Relaxed structures: amorphous AlTmO3 on GaN

The learned potential PET-MAD made the insulator by melting and quenching. DFT then relaxed each cell, the stacks only partly.

A periodic stack with two interfaces, and hydrogen caps where the channel is cut (Al23Ga120H18N120O78Tm23), relaxed in r2SCAN:
382
Lattice="9.5674 5.5237 0 -9.5674 5.5237 0 0 0 44.9925" pbc="T T T"
Ga 1.552 2.748 0.034
Ga -3.243 5.49 0.019
Ga 1.543 8.308 0.037
Ga -0.057 5.53 0.109
Ga -1.662 8.269 0.117
Ga 4.728 2.732 0.193
N 3.149 7.347 0.549
N -0.073 1.825 0.587
N -4.884 4.604 0.56
N -1.659 4.552 0.63
N 6.318 7.348 0.577
N 1.531 10.134 0.626
N 3.115 1.816 0.685
N 1.563 4.595 0.654
N 4.745 4.587 0.699
N 7.934 4.593 0.661
N -3.231 7.311 0.73
N -0.026 7.386 0.683
Ga -4.805 4.603 2.547
Ga 6.372 7.367 2.547
Ga -0.018 1.839 2.559
Ga -7.981 4.611 2.579
Ga -1.609 4.587 2.586
Ga 1.599 4.602 2.598
Ga 4.782 4.61 2.62
Ga 7.97 4.609 2.597
Ga -6.393 7.353 2.615
Ga -3.191 7.353 2.643
Ga 0.001 7.372 2.622
Ga 3.19 7.363 2.552
N 0 0 3.237
N -4.784 2.762 3.237
N -1.595 2.762 3.237
N 1.595 2.762 3.237
N 4.784 2.762 3.237
N -6.378 5.524 3.237
N -3.189 5.524 3.237
N 0 5.524 3.237
N 3.189 5.524 3.237
N 6.378 5.524 3.237
N -1.595 8.286 3.237
N 1.595 8.286 3.237
Ga 0 0 5.194
Ga -4.784 2.762 5.194
Ga -1.595 2.762 5.194
Ga 1.595 2.762 5.194
Ga 4.784 2.762 5.194
Ga -6.378 5.524 5.194
Ga -3.189 5.524 5.194
Ga 0 5.524 5.194
Ga 3.189 5.524 5.194
Ga 6.378 5.524 5.194
Ga -1.595 8.286 5.194
Ga 1.595 8.286 5.194
N -3.189 1.841 5.834
N 0 1.841 5.834
N 3.189 1.841 5.834
N -7.973 4.603 5.834
N -4.784 4.603 5.834
N -1.595 4.603 5.834
N 1.595 4.603 5.834
N 4.784 4.603 5.834
N 7.973 4.603 5.834
N -3.189 7.365 5.834
N 0 7.365 5.834
N 3.189 7.365 5.834
Ga -3.189 1.841 7.792
Ga 0 1.841 7.792
Ga 3.189 1.841 7.792
Ga -7.973 4.603 7.792
Ga -4.784 4.603 7.792
Ga -1.595 4.603 7.792
Ga 1.595 4.603 7.792
Ga 4.784 4.603 7.792
Ga 7.973 4.603 7.792
Ga -3.189 7.365 7.792
Ga 0 7.365 7.792
Ga 3.189 7.365 7.792
N 0 0 8.432
N -4.784 2.762 8.432
N -1.595 2.762 8.432
N 1.595 2.762 8.432
N 4.784 2.762 8.432
N -6.378 5.524 8.432
N -3.189 5.524 8.432
N 0 5.524 8.432
N 3.189 5.524 8.432
N 6.378 5.524 8.432
N -1.595 8.286 8.432
N 1.595 8.286 8.432
Ga 0 0 10.389
Ga -4.784 2.762 10.389
Ga -1.595 2.762 10.389
Ga 1.595 2.762 10.389
Ga 4.784 2.762 10.389
Ga -6.378 5.524 10.389
Ga -3.189 5.524 10.389
Ga 0 5.524 10.389
Ga 3.189 5.524 10.389
Ga 6.378 5.524 10.389
Ga -1.595 8.286 10.389
Ga 1.595 8.286 10.389
N -3.189 1.841 11.029
N 0 1.841 11.029
N 3.189 1.841 11.029
N -7.973 4.603 11.029
N -4.784 4.603 11.029
N -1.595 4.603 11.029
N 1.595 4.603 11.029
N 4.784 4.603 11.029
N 7.973 4.603 11.029
N -3.189 7.365 11.029
N 0 7.365 11.029
N 3.189 7.365 11.029
H -3.189 1.841 12.049
H 0 1.841 12.049
H 3.189 1.841 12.049
H -7.973 4.603 12.049
H -1.595 4.603 12.049
H 4.784 4.603 12.049
H -3.189 7.365 12.049
H 0 7.365 12.049
H 3.189 7.365 12.049
H -3.189 1.841 16.009
H 0 1.841 16.009
H 3.189 1.841 16.009
H -7.973 4.603 16.009
H -1.595 4.603 16.009
H 4.784 4.603 16.009
H -3.189 7.365 16.009
H 0 7.365 16.009
H 3.189 7.365 16.009
N -3.189 1.841 17.029
N 0 1.841 17.029
N 3.189 1.841 17.029
N -7.973 4.603 17.029
N -4.784 4.603 17.029
N -1.595 4.603 17.029
N 1.595 4.603 17.029
N 4.784 4.603 17.029
N 7.973 4.603 17.029
N -3.189 7.365 17.029
N 0 7.365 17.029
N 3.189 7.365 17.029
Ga 0 0 17.669
Ga -4.784 2.762 17.669
Ga -1.595 2.762 17.669
Ga 1.595 2.762 17.669
Ga 4.784 2.762 17.669
Ga -6.378 5.524 17.669
Ga -3.189 5.524 17.669
Ga 0 5.524 17.669
Ga 3.189 5.524 17.669
Ga 6.378 5.524 17.669
Ga -1.595 8.286 17.669
Ga 1.595 8.286 17.669
N 0 0 19.626
N -4.784 2.762 19.626
N -1.595 2.762 19.626
N 1.595 2.762 19.626
N 4.784 2.762 19.626
N -6.378 5.524 19.626
N -3.189 5.524 19.626
N 0 5.524 19.626
N 3.189 5.524 19.626
N 6.378 5.524 19.626
N -1.595 8.286 19.626
N 1.595 8.286 19.626
Ga -3.189 1.841 20.266
Ga 0 1.841 20.266
Ga 3.189 1.841 20.266
Ga -7.973 4.603 20.266
Ga -4.784 4.603 20.266
Ga -1.595 4.603 20.266
Ga 1.595 4.603 20.266
Ga 4.784 4.603 20.266
Ga 7.973 4.603 20.266
Ga -3.189 7.365 20.266
Ga 0 7.365 20.266
Ga 3.189 7.365 20.266
N -3.189 1.841 22.223
N 0 1.841 22.223
N 3.189 1.841 22.223
N -7.973 4.603 22.223
N -4.784 4.603 22.223
N -1.595 4.603 22.223
N 1.595 4.603 22.223
N 4.784 4.603 22.223
N 7.973 4.603 22.223
N -3.189 7.365 22.223
N 0 7.365 22.223
N 3.189 7.365 22.223
Ga 0 0 22.863
Ga -4.784 2.762 22.863
Ga -1.595 2.762 22.863
Ga 1.595 2.762 22.863
Ga 4.784 2.762 22.863
Ga -6.378 5.524 22.863
Ga -3.189 5.524 22.863
Ga 0 5.524 22.863
Ga 3.189 5.524 22.863
Ga 6.378 5.524 22.863
Ga -1.595 8.286 22.863
Ga 1.595 8.286 22.863
N 0 0 24.82
N -4.784 2.762 24.82
N -1.595 2.762 24.82
N 1.595 2.762 24.82
N 4.784 2.762 24.82
N -6.378 5.524 24.82
N -3.189 5.524 24.82
N 0 5.524 24.82
N 3.189 5.524 24.82
N 6.378 5.524 24.82
N -1.595 8.286 24.82
N 1.595 8.286 24.82
Ga 0.009 1.846 25.442
Ga 0.003 7.375 25.424
Ga -7.959 4.616 25.464
Ga -4.774 4.609 25.505
Ga -1.595 4.604 25.469
Ga 1.601 4.604 25.46
Ga 4.789 4.596 25.47
Ga -6.352 7.358 25.497
Ga -3.185 7.367 25.487
Ga 3.194 7.371 25.492
Ga 6.37 7.364 25.476
Ga -1.589 10.127 25.451
N 0.041 7.408 27.34
N -3.182 1.838 27.437
N 0.069 1.868 27.377
N -1.544 4.597 27.429
N 1.635 4.612 27.407
N 4.826 4.595 27.411
N -7.899 4.67 27.412
N -3.12 7.38 27.442
N -1.538 10.142 27.381
N -4.708 4.631 27.471
N -6.256 7.358 27.477
N 3.212 7.402 27.461
Ga 0.05 0.037 27.987
Ga -1.556 2.731 27.991
Ga 1.699 2.756 28.012
Ga 6.408 5.505 28.046
Ga 0.049 5.592 27.961
Ga -1.52 8.309 28.024
Ga 1.595 8.353 28.016
Ga -4.751 2.785 28.138
Ga 3.246 5.526 28.059
Ga -3.099 5.551 28.135
Ga -6.297 5.52 28.16
Ga -4.672 8.319 28.156
O 0.064 5.814 29.804
O 1.373 8.561 29.83
O -0.018 0.08 29.856
O -1.478 2.507 29.851
O 1.829 2.682 29.85
O 6.65 5.299 29.852
O 3.289 5.475 29.864
O -1.379 8.301 29.912
O -4.729 3.008 29.974
O -2.832 5.656 29.983
O -4.335 8.419 30.028
O -6.212 5.427 30.078
Tm 0.234 3.796 30.719
Al 7.987 6.244 30.702
Al 0.051 9.439 30.825
Al -1.259 6.539 30.928
Al -2.774 9.172 30.907
Tm 2.039 6.815 31.008
Al -5.838 3.906 31.071
Tm 1.724 0.996 31.316
Tm -2.93 3.579 31.291
Tm -4.433 6.603 31.418
Tm 3.614 4.017 31.483
O -1.438 10.158 31.673
O -2.626 1.536 31.932
O -1.245 4.891 31.919
O 1.665 4.823 31.952
O -2.486 7.459 32.009
O 3.392 1.988 32.14
O -4.574 4.621 32.111
O 0.115 7.331 32.078
O 2.874 8.378 32.148
O 1.118 10.187 32.059
O 0.092 2.185 32.193
O 5.66 4.104 32.36
Al 5.972 5.85 32.645
O 4.278 6.225 32.684
Tm 0.314 5.444 33.503
Tm 1.31 8.776 33.63
Al -2.017 7.609 33.766
Al -0.266 2.233 33.923
O 3.587 4.216 34.151
Al 3.447 6.071 34.202
O 6.593 5.43 34.317
O 1.848 6.703 34.255
O -0.941 8.927 34.338
Al 5.39 3.888 34.403
O -3.668 7.719 34.42
O -1.408 6.157 34.527
O 0.111 0.615 34.557
O -1.839 2.774 34.565
O 0.764 3.553 34.611
Al 8.305 5.042 34.821
Al 2.4 3.393 35.243
O 2.191 9.634 35.463
O 2.781 1.749 35.662
Tm -2.255 4.643 35.712
O 4.377 6.423 35.662
O -4.237 3.817 35.777
Tm 6.419 7.213 35.941
O 5.317 3.863 36.218
Al -5.91 3.888 36.334
Tm -4.737 7.205 36.401
O 8.193 5.626 36.507
Tm -8.207 5.845 36.509
O 2.735 4.288 36.717
Al 4.347 5.164 36.959
O -2.151 3.206 37.371
O -5.855 5.361 37.425
O -3.082 5.972 37.362
O 3.893 8.296 37.686
O 5.975 6.014 37.892
Al 7.592 5.211 38.102
Tm -3.957 4.107 38.29
O 1.462 1.66 38.433
O -5.057 7.908 38.45
O 0.791 10.197 38.418
O -1.71 9.066 38.534
O 3.644 5.65 38.618
O 1.191 7.41 38.647
Tm 2.492 3.604 38.744
Al 2.918 7.304 38.706
O 0.53 4.444 38.842
Tm -1.045 2.935 39.21
Tm -2.939 7.385 39.173
Al -0.012 8.765 39.171
O 8.367 6.179 39.406
Al 0.435 6.019 39.53
Tm -6.04 6.293 39.458
Al 5.299 6.623 39.521
Al 0.597 0.542 39.586
O -3.237 2.58 39.843
O -0.912 7.07 39.911
O -4.262 5.307 40.041
O 3.8 7.551 40.217
O -1.478 4.389 40.717
O 5.865 5.491 40.681
O 3.053 2.644 40.819
O -7.667 5.645 40.805
O 0.285 1.989 40.934
O 0.24 9.244 40.915
O 1.271 5.972 41.089
O -3.48 7.959 41.116
Tm -3.398 3.961 41.662
Al 1.998 1.663 41.938
Tm 4.765 4.122 41.901
Tm 7.698 6.215 41.853
Tm 0.149 4.023 42.034
Tm -0.297 7.405 42.018
Tm 3.065 7.193 42.147
Al 1.216 10.132 42.222
Al -3.371 7.29 42.704
O -1.766 2.704 42.96
O -4.878 2.831 42.993
O 3.399 5.383 43.118
O -3.342 5.594 43.127
O -7.077 5.72 43.1
O 1.488 8.465 43.068
O -0.192 10.898 43.055
O 1.529 2.816 43.196
O 6.352 5.257 43.17
O -0.126 5.66 43.308
O -1.862 7.995 43.301
O -4.763 8.088 43.379
Ga -1.67 2.727 44.863
Ga 9.493 5.505 44.936
Ga -6.491 5.561 44.884
Ga 4.75 8.289 44.856
Ga 3.173 5.454 44.968
Ga 6.323 5.47 44.97

A periodic stack with two interfaces, and hydrogen caps where the channel is cut (Al23Ga120H18N120O78Tm23), relaxed in r2SCAN:
382
Lattice="9.5674 5.5237 0 -9.5674 5.5237 0 0 0 46.2538" pbc="T T T"
Ga 1.556 8.269 0.015
Ga 4.747 2.753 0.138
Ga 0.037 11.024 0.07
Ga 1.619 2.743 0.311
N -3.157 1.85 0.602
N -4.796 4.616 0.61
N -1.617 4.598 0.614
N 1.597 4.614 0.587
N -0.013 7.342 0.645
N 3.218 7.386 0.588
N -0.002 1.849 0.662
N 4.804 4.628 0.655
N -6.407 7.272 0.702
N -3.192 7.397 0.666
N -1.574 10.131 0.654
N 1.577 10.077 0.723
Ga 3.197 7.377 2.549
Ga -3.188 1.845 2.561
Ga -0.019 1.835 2.624
Ga -4.784 4.603 2.558
Ga -1.601 4.603 2.563
Ga 1.593 4.629 2.596
Ga 4.791 4.616 2.593
Ga -6.37 7.338 2.646
Ga -3.177 7.367 2.589
Ga -0.005 7.367 2.575
Ga -1.597 10.119 2.583
Ga 1.597 10.119 2.624
N 0 0 3.237
N -4.784 2.762 3.237
N -1.595 2.762 3.237
N 1.595 2.762 3.237
N 4.784 2.762 3.237
N -6.378 5.524 3.237
N -3.189 5.524 3.237
N 0 5.524 3.237
N 3.189 5.524 3.237
N 6.378 5.524 3.237
N -1.595 8.286 3.237
N 1.595 8.286 3.237
Ga 0 0 5.194
Ga -4.784 2.762 5.194
Ga -1.595 2.762 5.194
Ga 1.595 2.762 5.194
Ga 4.784 2.762 5.194
Ga -6.378 5.524 5.194
Ga -3.189 5.524 5.194
Ga 0 5.524 5.194
Ga 3.189 5.524 5.194
Ga 6.378 5.524 5.194
Ga -1.595 8.286 5.194
Ga 1.595 8.286 5.194
N -3.189 1.841 5.834
N 0 1.841 5.834
N 3.189 1.841 5.834
N -7.973 4.603 5.834
N -4.784 4.603 5.834
N -1.595 4.603 5.834
N 1.595 4.603 5.834
N 4.784 4.603 5.834
N 7.973 4.603 5.834
N -3.189 7.365 5.834
N 0 7.365 5.834
N 3.189 7.365 5.834
Ga -3.189 1.841 7.792
Ga 0 1.841 7.792
Ga 3.189 1.841 7.792
Ga -7.973 4.603 7.792
Ga -4.784 4.603 7.792
Ga -1.595 4.603 7.792
Ga 1.595 4.603 7.792
Ga 4.784 4.603 7.792
Ga 7.973 4.603 7.792
Ga -3.189 7.365 7.792
Ga 0 7.365 7.792
Ga 3.189 7.365 7.792
N 0 0 8.432
N -4.784 2.762 8.432
N -1.595 2.762 8.432
N 1.595 2.762 8.432
N 4.784 2.762 8.432
N -6.378 5.524 8.432
N -3.189 5.524 8.432
N 0 5.524 8.432
N 3.189 5.524 8.432
N 6.378 5.524 8.432
N -1.595 8.286 8.432
N 1.595 8.286 8.432
Ga 0 0 10.389
Ga -4.784 2.762 10.389
Ga -1.595 2.762 10.389
Ga 1.595 2.762 10.389
Ga 4.784 2.762 10.389
Ga -6.378 5.524 10.389
Ga -3.189 5.524 10.389
Ga 0 5.524 10.389
Ga 3.189 5.524 10.389
Ga 6.378 5.524 10.389
Ga -1.595 8.286 10.389
Ga 1.595 8.286 10.389
N -3.189 1.841 11.029
N 0 1.841 11.029
N 3.189 1.841 11.029
N -7.973 4.603 11.029
N -4.784 4.603 11.029
N -1.595 4.603 11.029
N 1.595 4.603 11.029
N 4.784 4.603 11.029
N 7.973 4.603 11.029
N -3.189 7.365 11.029
N 0 7.365 11.029
N 3.189 7.365 11.029
H -3.189 1.841 12.049
H 0 1.841 12.049
H 3.189 1.841 12.049
H -7.973 4.603 12.049
H -1.595 4.603 12.049
H 4.784 4.603 12.049
H -3.189 7.365 12.049
H 0 7.365 12.049
H 3.189 7.365 12.049
H -3.189 1.841 16.009
H 0 1.841 16.009
H 3.189 1.841 16.009
H -7.973 4.603 16.009
H -1.595 4.603 16.009
H 4.784 4.603 16.009
H -3.189 7.365 16.009
H 0 7.365 16.009
H 3.189 7.365 16.009
N -3.189 1.841 17.029
N 0 1.841 17.029
N 3.189 1.841 17.029
N -7.973 4.603 17.029
N -4.784 4.603 17.029
N -1.595 4.603 17.029
N 1.595 4.603 17.029
N 4.784 4.603 17.029
N 7.973 4.603 17.029
N -3.189 7.365 17.029
N 0 7.365 17.029
N 3.189 7.365 17.029
Ga 0 0 17.669
Ga -4.784 2.762 17.669
Ga -1.595 2.762 17.669
Ga 1.595 2.762 17.669
Ga 4.784 2.762 17.669
Ga -6.378 5.524 17.669
Ga -3.189 5.524 17.669
Ga 0 5.524 17.669
Ga 3.189 5.524 17.669
Ga 6.378 5.524 17.669
Ga -1.595 8.286 17.669
Ga 1.595 8.286 17.669
N 0 0 19.626
N -4.784 2.762 19.626
N -1.595 2.762 19.626
N 1.595 2.762 19.626
N 4.784 2.762 19.626
N -6.378 5.524 19.626
N -3.189 5.524 19.626
N 0 5.524 19.626
N 3.189 5.524 19.626
N 6.378 5.524 19.626
N -1.595 8.286 19.626
N 1.595 8.286 19.626
Ga -3.189 1.841 20.266
Ga 0 1.841 20.266
Ga 3.189 1.841 20.266
Ga -7.973 4.603 20.266
Ga -4.784 4.603 20.266
Ga -1.595 4.603 20.266
Ga 1.595 4.603 20.266
Ga 4.784 4.603 20.266
Ga 7.973 4.603 20.266
Ga -3.189 7.365 20.266
Ga 0 7.365 20.266
Ga 3.189 7.365 20.266
N -3.189 1.841 22.223
N 0 1.841 22.223
N 3.189 1.841 22.223
N -7.973 4.603 22.223
N -4.784 4.603 22.223
N -1.595 4.603 22.223
N 1.595 4.603 22.223
N 4.784 4.603 22.223
N 7.973 4.603 22.223
N -3.189 7.365 22.223
N 0 7.365 22.223
N 3.189 7.365 22.223
Ga 0 0 22.863
Ga -4.784 2.762 22.863
Ga -1.595 2.762 22.863
Ga 1.595 2.762 22.863
Ga 4.784 2.762 22.863
Ga -6.378 5.524 22.863
Ga -3.189 5.524 22.863
Ga 0 5.524 22.863
Ga 3.189 5.524 22.863
Ga 6.378 5.524 22.863
Ga -1.595 8.286 22.863
Ga 1.595 8.286 22.863
N 0 0 24.82
N -4.784 2.762 24.82
N -1.595 2.762 24.82
N 1.595 2.762 24.82
N 4.784 2.762 24.82
N -6.378 5.524 24.82
N -3.189 5.524 24.82
N 0 5.524 24.82
N 3.189 5.524 24.82
N 6.378 5.524 24.82
N -1.595 8.286 24.82
N 1.595 8.286 24.82
Ga 3.163 1.836 25.436
Ga -4.771 4.594 25.449
Ga 4.785 4.622 25.398
Ga -3.173 7.351 25.406
Ga -0.007 1.838 25.495
Ga -3.185 1.856 25.459
Ga -1.586 4.603 25.509
Ga 1.584 4.605 25.489
Ga -0.003 7.365 25.478
Ga 3.184 7.379 25.466
Ga -1.577 10.124 25.487
Ga 1.579 10.123 25.455
N -3.214 7.347 27.343
N -0.005 1.834 27.44
N 3.16 1.845 27.44
N -3.194 1.856 27.381
N -4.752 4.577 27.374
N 1.586 4.617 27.448
N 4.791 4.611 27.35
N -0.042 7.396 27.416
N 3.157 7.389 27.417
N 1.571 10.13 27.382
N -1.578 4.631 27.474
N -1.556 10.114 27.467
Ga 4.777 2.765 27.701
Ga -6.358 5.482 27.948
Ga 3.194 5.542 27.991
Ga 6.41 5.542 27.962
Ga 0.036 0.02 28.119
Ga -1.615 2.769 28.149
Ga 1.548 2.776 28.135
Ga -3.197 5.522 28.073
Ga -0.004 5.582 28.14
Ga -1.66 8.249 28.085
Ga 1.553 8.298 28.061
Ga 4.782 8.28 28.052
O -6.405 5.117 29.705
O 3.49 5.542 29.817
O 6.314 5.517 29.777
O -1.577 2.677 29.92
O -3.481 5.717 29.858
O 0.303 5.952 29.916
O -2.093 8.145 29.876
O 4.799 8.084 29.908
O 1.329 8.504 29.913
O 1.465 2.886 29.957
O -9.345 5.5 30.079
Al 4.922 6.39 30.435
Al -7.834 4.584 30.612
Tm 1.875 4.755 30.989
Al 0.396 7.39 31.024
Tm -4.801 4.493 31.096
Al -3.066 7.042 31.089
Tm -1.771 10.02 31.076
Tm -0.142 2.069 31.237
O -1.761 6.227 32.04
O -4.553 6.468 32.007
O -0.359 8.663 32.013
O -6.911 4.753 32.089
O 5.192 6.184 32.129
O 1.562 6.609 32.11
O -3.129 8.773 32.196
O 3.087 3.735 32.492
O 0.027 3.946 32.514
O 8.034 6.298 32.474
O -2.933 3.364 32.599
Al -1.642 4.631 32.828
Al 6.472 7.113 32.947
O 1.107 1.699 33.215
Tm -6.312 6.506 33.197
Tm 5.059 4.268 33.506
Al 1.713 3.416 33.631
Tm -1.622 7.795 33.666
Al 1.799 6.691 33.825
O 3.068 7.682 34.419
Tm -0.362 0.502 34.497
O 1.64 5.007 34.468
O -1.882 5.321 34.523
O 6.149 6.234 34.46
O -5.716 5.144 34.719
O 0.314 7.241 34.661
O 2.903 2.642 34.809
O -3.394 8.477 34.879
O -1.027 9.584 34.969
Al -5.581 3.385 35.163
O -3.856 3.165 35.54
Al -2.903 4.64 35.848
O -8.372 5.349 35.794
Tm 0.064 5.376 35.881
O -1.338 1.674 35.989
Al 6.433 6.855 36.124
Al -6.694 5.448 36.202
Tm 0.741 8.664 36.234
Al -2.377 9.152 36.162
Al 2.643 2.946 36.497
O -6.426 3.755 36.715
O 6.408 5.08 36.788
O 0.953 3.414 36.864
O -1.54 4.236 36.873
O -3.898 5.492 37.048
O -1.227 8.21 37.112
O 3.434 4.327 37.249
O -6.27 6.905 37.151
Al -0.684 2.737 37.267
O 0.918 6.649 37.376
O 5.794 7.266 37.733
Al 5.076 4.544 37.815
Al -4.613 6.864 37.874
O -3.842 8.426 37.998
Tm -4.518 3.606 38.309
Tm 1.799 5.041 38.71
O -0.92 2.077 38.838
Tm -0.796 7.078 38.904
O -0.233 5.143 39.327
O -6.31 3.707 39.413
O 4.954 5.164 39.453
O -4.657 6.522 39.572
Tm 6.896 6.679 39.688
O 0.486 8.593 39.817
O 1.683 3.33 39.96
O -3.457 3.162 40.08
O 2.512 6.534 40.228
O 7.385 4.619 40.449
Al 2.145 8.296 40.36
Tm -3.736 8.48 40.473
Tm -0.492 3.422 40.551
Tm -6.023 5.374 40.755
Al 3.985 5.746 40.803
O -1.677 7.638 40.874
Al -0.767 9.235 40.947
O -1.728 1.817 41.586
Al 2.311 3.066 41.574
O 3.74 4.18 41.608
O -6.655 7.008 41.924
O 4.811 6.72 41.962
O 2.415 9.038 41.976
O -4.551 5.027 42.074
O -1.581 4.56 42.21
Tm -3.384 3.292 42.3
O -0.011 10.057 42.28
O 0.841 3.392 42.47
O -3.784 8.027 42.504
Tm -1.943 6.752 43.075
Tm 8.264 6.087 43.254
Tm 3.32 7.545 43.436
Al -0.459 3.995 43.466
Tm 4.938 4.384 43.487
Tm -5.163 6.518 43.513
Al 1.355 9.925 43.545
O -1.299 2.668 44.336
O -4.577 2.853 44.31
O -6.686 5.245 44.368
O -0.239 5.463 44.369
O 6.552 5.476 44.383
O 3.376 5.632 44.385
O -3.321 5.809 44.433
O -1.533 8.272 44.387
O 1.577 8.382 44.436
O -9.266 5.553 44.529
O 4.185 2.838 44.661
Ga -4.718 2.798 46.154
Ga -1.58 2.771 46.19
Ga -6.461 5.414 46.216
Ga -0.045 5.548 46.185
Ga 3.22 5.534 46.209
Ga 6.425 5.525 46.239
Ga -3.202 5.566 46.23
Ga -1.591 8.3 46.166
